Relaxed crystal structures

Mg16Cr7N24S (Pm), relaxed in r2SCAN:
{"group": "Pm", "cell": {"a": 7.555, "b": 9.894, "c": 7.567, "beta": 99.35}, "sites": [["Mg", "2c", 0, 0.1624, 0], ["Mg", "2c", 0.0795, 0.1636, 0.4198], ["Mg", "2c", 0.2472, 0.3387, 0.7472], ["Mg", "2c", 0.3288, 0.3408, 0.1681], ["Mg", "2c", 0.4978, 0.1621, 0.4985], ["Mg", "2c", 0.5787, 0.166, 0.9176], ["Mg", "2c", 0.7505, 0.3366, 0.2529], ["Mg", "2c", 0.8274, 0.3368, 0.6723], ["Cr", "1a", 0.2558, 0, 0.755], ["Cr", "1a", 0.3356, 0, 0.1747], ["Cr", "1a", 0.7547, 0, 0.2524], ["Cr", "1a", 0.8331, 0, 0.6743], ["Cr", "1b", 0.0003, 0.5, 0.0014], ["Cr", "1b", 0.0834, 0.5, 0.4269], ["Cr", "1b", 0.5034, 0.5, 0.5078], ["N", "1a", 0.0404, 0, 0.84], ["N", "1a", 0.4228, 0, 0.9611], ["N", "1a", 0.5415, 0, 0.3405], ["N", "1a", 0.9201, 0, 0.4593], ["N", "1b", 0.1629, 0.5, 0.2101], ["N", "1b", 0.2894, 0.5, 0.5901], ["N", "1b", 0.6605, 0.5, 0.7358], ["N", "1b", 0.7687, 0.5, 0.0781], ["N", "2c", 0.0403, 0.35, 0.8931], ["N", "2c", 0.2266, 0.1516, 0.2094], ["N", "2c", 0.2905, 0.1508, 0.6459], ["N", "2c", 0.4796, 0.3666, 0.9539], ["N", "2c", 0.5401, 0.3517, 0.3972], ["N", "2c", 0.7222, 0.1498, 0.709], ["N", "2c", 0.7876, 0.1509, 0.142], ["N", "2c", 0.9694, 0.3505, 0.4614], ["S", "1b", 0.5874, 0.5, 0.9283]]}

Mg16Cr7N24S (Pm), relaxed in HSE06:
{"group": "Pm", "cell": {"a": 7.56, "b": 9.864, "c": 7.565, "beta": 99.04}, "sites": [["Mg", "2c", 0, 0.1616, 0], ["Mg", "2c", 0.0766, 0.1633, 0.4186], ["Mg", "2c", 0.2458, 0.3374, 0.7495], ["Mg", "2c", 0.3358, 0.3415, 0.1751], ["Mg", "2c", 0.4984, 0.1622, 0.4953], ["Mg", "2c", 0.5796, 0.1653, 0.9185], ["Mg", "2c", 0.7465, 0.3392, 0.2473], ["Mg", "2c", 0.8181, 0.3368, 0.6631], ["Cr", "1a", 0.2466, 0, 0.7424], ["Cr", "1a", 0.3223, 0, 0.1629], ["Cr", "1a", 0.7444, 0, 0.2423], ["Cr", "1a", 0.8241, 0, 0.6668], ["Cr", "1b", 0.0696, 0.5, 0.416], ["Cr", "1b", 0.4933, 0.5, 0.4985], ["Cr", "1b", 0.991, 0.5, 0.9951], ["N", "1a", 0.0394, 0, 0.5797], ["N", "1a", 0.1597, 0, 0.9559], ["N", "1a", 0.5377, 0, 0.0774], ["N", "1a", 0.6612, 0, 0.4586], ["N", "1b", 0.2815, 0.5, 0.3343], ["N", "1b", 0.4193, 0.5, 0.7322], ["N", "1b", 0.7626, 0.5, 0.8374], ["N", "1b", 0.9084, 0.5, 0.2092], ["N", "2c", 0.0386, 0.3519, 0.5287], ["N", "2c", 0.0993, 0.3536, 0.9604], ["N", "2c", 0.2863, 0.1494, 0.2688], ["N", "2c", 0.3548, 0.1496, 0.71], ["N", "2c", 0.5441, 0.3662, 0.0162], ["N", "2c", 0.6032, 0.347, 0.4522], ["N", "2c", 0.7909, 0.1485, 0.7756], ["N", "2c", 0.8517, 0.1492, 0.2077], ["S", "1b", 0.5693, 0.5, 0.9087]]}

Mg16Cr7N24Se (Pm), relaxed in r2SCAN:
{"group": "Pm", "cell": {"a": 7.599, "b": 9.909, "c": 7.614, "beta": 98.86}, "sites": [["Mg", "2c", 0, 0.1614, 0], ["Mg", "2c", 0.0798, 0.1617, 0.4189], ["Mg", "2c", 0.243, 0.3362, 0.7431], ["Mg", "2c", 0.3287, 0.3376, 0.17], ["Mg", "2c", 0.4992, 0.1619, 0.4991], ["Mg", "2c", 0.5799, 0.1624, 0.9191], ["Mg", "2c", 0.7559, 0.3344, 0.2583], ["Mg", "2c", 0.832, 0.335, 0.6708], ["Cr", "1a", 0.2541, 0, 0.752], ["Cr", "1a", 0.3341, 0, 0.1732], ["Cr", "1a", 0.7536, 0, 0.2522], ["Cr", "1a", 0.8326, 0, 0.6735], ["Cr", "1b", 0.0053, 0.5, 0.0032], ["Cr", "1b", 0.0881, 0.5, 0.4269], ["Cr", "1b", 0.5033, 0.5, 0.5006], ["N", "1a", 0.0382, 0, 0.837], ["N", "1a", 0.4184, 0, 0.9582], ["N", "1a", 0.5387, 0, 0.3375], ["N", "1a", 0.9167, 0, 0.4577], ["N", "1b", 0.1665, 0.5, 0.209], ["N", "1b", 0.293, 0.5, 0.5901], ["N", "1b", 0.6688, 0.5, 0.7163], ["N", "1b", 0.7809, 0.5, 0.0902], ["N", "2c", 0.0376, 0.3504, 0.8933], ["N", "2c", 0.2231, 0.1498, 0.2067], ["N", "2c", 0.2877, 0.1489, 0.6412], ["N", "2c", 0.467, 0.3532, 0.952], ["N", "2c", 0.5384, 0.3506, 0.3917], ["N", "2c", 0.7211, 0.1496, 0.7077], ["N", "2c", 0.7873, 0.15, 0.1413], ["N", "2c", 0.9742, 0.3493, 0.4624], ["Se", "1b", 0.585, 0.5, 0.9243]]}

Mg16Cr7N24Te (Pm), relaxed in r2SCAN:
{"group": "Pm", "cell": {"a": 7.635, "b": 9.953, "c": 7.648, "beta": 98.8}, "sites": [["Mg", "2c", 0, 0.1588, 0], ["Mg", "2c", 0.0784, 0.1621, 0.4212], ["Mg", "2c", 0.2512, 0.3334, 0.7499], ["Mg", "2c", 0.3426, 0.3331, 0.1823], ["Mg", "2c", 0.4985, 0.1596, 0.501], ["Mg", "2c", 0.5795, 0.1605, 0.9198], ["Mg", "2c", 0.7421, 0.3335, 0.2503], ["Mg", "2c", 0.8148, 0.3329, 0.6552], ["Cr", "1a", 0.2463, 0, 0.7468], ["Cr", "1a", 0.3256, 0, 0.1699], ["Cr", "1a", 0.7469, 0, 0.2463], ["Cr", "1a", 0.8258, 0, 0.6677], ["Cr", "1b", 0.0738, 0.5, 0.427], ["Cr", "1b", 0.4835, 0.5, 0.4916], ["Cr", "1b", 0.5682, 0.5, 0.9128], ["N", "1a", 0.0415, 0, 0.5838], ["N", "1a", 0.1642, 0, 0.9625], ["N", "1a", 0.5418, 0, 0.0846], ["N", "1a", 0.6644, 0, 0.4622], ["N", "1b", 0.2778, 0.5, 0.3271], ["N", "1b", 0.4055, 0.5, 0.7103], ["N", "1b", 0.7866, 0.5, 0.8174], ["N", "1b", 0.9007, 0.5, 0.2207], ["N", "2c", 0.0399, 0.3497, 0.5333], ["N", "2c", 0.125, 0.3398, 0.9707], ["N", "2c", 0.2917, 0.1467, 0.2816], ["N", "2c", 0.3586, 0.1478, 0.7135], ["N", "2c", 0.5434, 0.3509, 0.024], ["N", "2c", 0.5965, 0.3474, 0.453], ["N", "2c", 0.7917, 0.1491, 0.778], ["N", "2c", 0.8579, 0.1494, 0.2121], ["Te", "1b", 0.9975, 0.5, 0.9997]]}

Mg16Cr7PN24 (Pm), relaxed in r2SCAN:
{"group": "Pm", "cell": {"a": 7.553, "b": 9.891, "c": 7.566, "beta": 99.31}, "sites": [["Mg", "2c", 0, 0.1619, 0], ["Mg", "2c", 0.0798, 0.1669, 0.4203], ["Mg", "2c", 0.2478, 0.3386, 0.7461], ["Mg", "2c", 0.3261, 0.3388, 0.1694], ["Mg", "2c", 0.5014, 0.1629, 0.4991], ["Mg", "2c", 0.5799, 0.1639, 0.9191], ["Mg", "2c", 0.7567, 0.3392, 0.2539], ["Mg", "2c", 0.8349, 0.3403, 0.6682], ["Cr", "1a", 0.2571, 0, 0.7532], ["Cr", "1a", 0.3346, 0, 0.1758], ["Cr", "1a", 0.7571, 0, 0.2537], ["Cr", "1a", 0.836, 0, 0.6749], ["Cr", "1b", 0.0048, 0.5, 0.0079], ["Cr", "1b", 0.5053, 0.5, 0.5015], ["Cr", "1b", 0.582, 0.5, 0.9253], ["P", "1b", 0.0911, 0.5, 0.4282], ["N", "1a", 0.0424, 0, 0.8405], ["N", "1a", 0.4217, 0, 0.9607], ["N", "1a", 0.5423, 0, 0.3407], ["N", "1a", 0.9234, 0, 0.4608], ["N", "1b", 0.1622, 0.5, 0.2276], ["N", "1b", 0.281, 0.5, 0.5791], ["N", "1b", 0.6679, 0.5, 0.7095], ["N", "1b", 0.7891, 0.5, 0.0894], ["N", "2c", 0.0427, 0.3514, 0.8993], ["N", "2c", 0.2249, 0.1496, 0.2103], ["N", "2c", 0.2917, 0.1499, 0.6444], ["N", "2c", 0.4702, 0.3515, 0.9577], ["N", "2c", 0.5403, 0.3512, 0.392], ["N", "2c", 0.7277, 0.1511, 0.709], ["N", "2c", 0.7901, 0.1504, 0.1449], ["N", "2c", 0.9822, 0.3607, 0.4593]]}

Mg16Cr7AsN24 (Pm), relaxed in r2SCAN:
{"group": "Pm", "cell": {"a": 7.592, "b": 9.909, "c": 7.607, "beta": 98.88}, "sites": [["Mg", "2c", 0, 0.1621, 0], ["Mg", "2c", 0.0786, 0.162, 0.4191], ["Mg", "2c", 0.2499, 0.3371, 0.7497], ["Mg", "2c", 0.3283, 0.3366, 0.1677], ["Mg", "2c", 0.4997, 0.1634, 0.4975], ["Mg", "2c", 0.5799, 0.1617, 0.9185], ["Mg", "2c", 0.7472, 0.3376, 0.2492], ["Mg", "2c", 0.8277, 0.3366, 0.6675], ["Cr", "1a", 0.2466, 0, 0.7438], ["Cr", "1a", 0.3241, 0, 0.1654], ["Cr", "1a", 0.7456, 0, 0.2448], ["Cr", "1a", 0.8251, 0, 0.667], ["Cr", "1b", 0.0724, 0.5, 0.4156], ["Cr", "1b", 0.5759, 0.5, 0.917], ["Cr", "1b", 0.9949, 0.5, 0.9927], ["As", "1b", 0.4925, 0.5, 0.4939], ["N", "1a", 0.0405, 0, 0.5806], ["N", "1a", 0.1614, 0, 0.9593], ["N", "1a", 0.5402, 0, 0.0805], ["N", "1a", 0.6611, 0, 0.4603], ["N", "1b", 0.2907, 0.5, 0.3283], ["N", "1b", 0.411, 0.5, 0.7073], ["N", "1b", 0.789, 0.5, 0.829], ["N", "1b", 0.9106, 0.5, 0.2089], ["N", "2c", 0.0425, 0.3512, 0.5263], ["N", "2c", 0.1061, 0.3509, 0.9601], ["N", "2c", 0.2892, 0.1492, 0.2749], ["N", "2c", 0.3569, 0.1494, 0.7101], ["N", "2c", 0.5399, 0.3507, 0.0241], ["N", "2c", 0.6095, 0.3494, 0.4614], ["N", "2c", 0.793, 0.1489, 0.7776], ["N", "2c", 0.8557, 0.1497, 0.2112]]}

Mg16Cr7WN24 (Pm), relaxed in r2SCAN:
{"group": "Pm", "cell": {"a": 7.601, "b": 9.97, "c": 7.622, "beta": 99.88}, "sites": [["Mg", "2c", 0, 0.1603, 0], ["Mg", "2c", 0.0767, 0.1625, 0.4197], ["Mg", "2c", 0.2498, 0.3339, 0.7512], ["Mg", "2c", 0.3384, 0.3342, 0.1792], ["Mg", "2c", 0.4957, 0.1602, 0.4984], ["Mg", "2c", 0.5787, 0.1608, 0.9184], ["Mg", "2c", 0.7406, 0.334, 0.2491], ["Mg", "2c", 0.8155, 0.3334, 0.655], ["Cr", "1a", 0.2432, 0, 0.7424], ["Cr", "1a", 0.3209, 0, 0.1649], ["Cr", "1a", 0.7431, 0, 0.2427], ["Cr", "1a", 0.8224, 0, 0.6649], ["Cr", "1b", 0.0707, 0.5, 0.4228], ["Cr", "1b", 0.4817, 0.5, 0.489], ["Cr", "1b", 0.5658, 0.5, 0.9101], ["W", "1b", 0.9869, 0.5, 0.9972], ["N", "1a", 0.0354, 0, 0.578], ["N", "1a", 0.1581, 0, 0.9558], ["N", "1a", 0.5356, 0, 0.0789], ["N", "1a", 0.6584, 0, 0.457], ["N", "1b", 0.2747, 0.5, 0.3225], ["N", "1b", 0.4008, 0.5, 0.7047], ["N", "1b", 0.785, 0.5, 0.815], ["N", "1b", 0.8966, 0.5, 0.2134], ["N", "2c", 0.0356, 0.3496, 0.5286], ["N", "2c", 0.1127, 0.3468, 0.9645], ["N", "2c", 0.2844, 0.1475, 0.2745], ["N", "2c", 0.3535, 0.1481, 0.7077], ["N", "2c", 0.5351, 0.3505, 0.019], ["N", "2c", 0.5924, 0.3477, 0.449], ["N", "2c", 0.7879, 0.1495, 0.7741], ["N", "2c", 0.8523, 0.1497, 0.2067]]}

Mg16Cr7NbN24 (Pm), relaxed in r2SCAN:
{"group": "Pm", "cell": {"a": 7.61, "b": 9.97, "c": 7.627, "beta": 99.7}, "sites": [["Mg", "2c", 0, 0.1605, 0], ["Mg", "2c", 0.0776, 0.1623, 0.4214], ["Mg", "2c", 0.2482, 0.3339, 0.7533], ["Mg", "2c", 0.3317, 0.3337, 0.1739], ["Mg", "2c", 0.4968, 0.1599, 0.5021], ["Mg", "2c", 0.5782, 0.1612, 0.9208], ["Mg", "2c", 0.7418, 0.3348, 0.2534], ["Mg", "2c", 0.8208, 0.3351, 0.6641], ["Cr", "1a", 0.244, 0, 0.7452], ["Cr", "1a", 0.3226, 0, 0.1687], ["Cr", "1a", 0.7441, 0, 0.2446], ["Cr", "1a", 0.8219, 0, 0.6661], ["Cr", "1b", 0.0707, 0.5, 0.4257], ["Cr", "1b", 0.4856, 0.5, 0.4923], ["Cr", "1b", 0.5668, 0.5, 0.9127], ["Nb", "1b", 0.9894, 0.5, 0.0032], ["N", "1a", 0.0364, 0, 0.5809], ["N", "1a", 0.1602, 0, 0.9598], ["N", "1a", 0.5368, 0, 0.0815], ["N", "1a", 0.6588, 0, 0.4586], ["N", "1b", 0.2778, 0.5, 0.326], ["N", "1b", 0.4009, 0.5, 0.7065], ["N", "1b", 0.7773, 0.5, 0.8155], ["N", "1b", 0.8945, 0.5, 0.2278], ["N", "2c", 0.0369, 0.3497, 0.5304], ["N", "2c", 0.1149, 0.341, 0.9638], ["N", "2c", 0.2883, 0.1472, 0.2791], ["N", "2c", 0.3542, 0.1478, 0.7105], ["N", "2c", 0.5384, 0.3513, 0.0227], ["N", "2c", 0.5931, 0.3497, 0.4565], ["N", "2c", 0.786, 0.1486, 0.7746], ["N", "2c", 0.8527, 0.1494, 0.2097]]}

Mg16Cr7SbN24 (Pm), relaxed in r2SCAN:
{"group": "Pm", "cell": {"a": 7.64, "b": 9.946, "c": 7.649, "beta": 98.44}, "sites": [["Mg", "2c", 0, 0.1592, 0], ["Mg", "2c", 0.0788, 0.1618, 0.4221], ["Mg", "2c", 0.2491, 0.3334, 0.752], ["Mg", "2c", 0.3342, 0.333, 0.1755], ["Mg", "2c", 0.4989, 0.1595, 0.5035], ["Mg", "2c", 0.5787, 0.161, 0.9221], ["Mg", "2c", 0.7445, 0.3352, 0.2536], ["Mg", "2c", 0.8202, 0.3346, 0.6639], ["Cr", "1a", 0.2472, 0, 0.7491], ["Cr", "1a", 0.327, 0, 0.1727], ["Cr", "1a", 0.7475, 0, 0.2481], ["Cr", "1a", 0.8252, 0, 0.6689], ["Cr", "1b", 0.0748, 0.5, 0.4289], ["Cr", "1b", 0.4888, 0.5, 0.4949], ["Cr", "1b", 0.5686, 0.5, 0.9156], ["Sb", "1b", 0.9968, 0.5, 0.0017], ["N", "1a", 0.0424, 0, 0.5865], ["N", "1a", 0.1661, 0, 0.9661], ["N", "1a", 0.543, 0, 0.0868], ["N", "1a", 0.6644, 0, 0.464], ["N", "1b", 0.2842, 0.5, 0.3318], ["N", "1b", 0.4057, 0.5, 0.7114], ["N", "1b", 0.7797, 0.5, 0.8176], ["N", "1b", 0.9016, 0.5, 0.2306], ["N", "2c", 0.0408, 0.3498, 0.5339], ["N", "2c", 0.1246, 0.3352, 0.9688], ["N", "2c", 0.2951, 0.1468, 0.2854], ["N", "2c", 0.3593, 0.1476, 0.7158], ["N", "2c", 0.5458, 0.3515, 0.0282], ["N", "2c", 0.5981, 0.3499, 0.4609], ["N", "2c", 0.7901, 0.1484, 0.7787], ["N", "2c", 0.858, 0.1492, 0.2151]]}
